Relaxed crystal structures

HgPb (P4/mmm), relaxed in r2SCAN:
{"group": "P4/mmm", "cell": {"a": 3.487, "c": 4.512}, "sites": [["Pb", "1a", 0, 0, 0], ["Hg", "1d", 0.5, 0.5, 0.5]]}

HgIn (P4/mmm), relaxed in PBE:
{"group": "P4/mmm", "cell": {"a": 3.553, "c": 4.243}, "sites": [["In", "1a", 0, 0, 0], ["Hg", "1d", 0.5, 0.5, 0.5]]}

HgIn (P-6m2), relaxed in r2SCAN:
{"group": "P-6m2", "cell": {"a": 3.668, "c": 4.481}, "sites": [["In", "1a", 0, 0, 0], ["Hg", "1d", "1/3", "2/3", 0.5]]}

NaHg (Fd-3m), relaxed in PBE:
{"group": "Fd-3m", "origin": 1, "cell": {"a": 7.42}, "sites": [["Hg", "8a", 0, 0, 0], ["Na", "8b", 0.5, 0.5, 0.5]]}

TiHg (P4/nmm), relaxed in PBE:
{"group": "P4/nmm", "origin": 2, "cell": {"a": 2.969, "c": 8.851}, "sites": [["Ti", "2c", 0.25, 0.25, 0.1086], ["Hg", "2c", 0.25, 0.25, 0.6425]]}

HgCd (P4/mmm), relaxed in r2SCAN:
{"group": "P4/mmm", "cell": {"a": 3.973, "c": 2.932}, "sites": [["Cd", "1a", 0, 0, 0], ["Hg", "1d", 0.5, 0.5, 0.5]]}
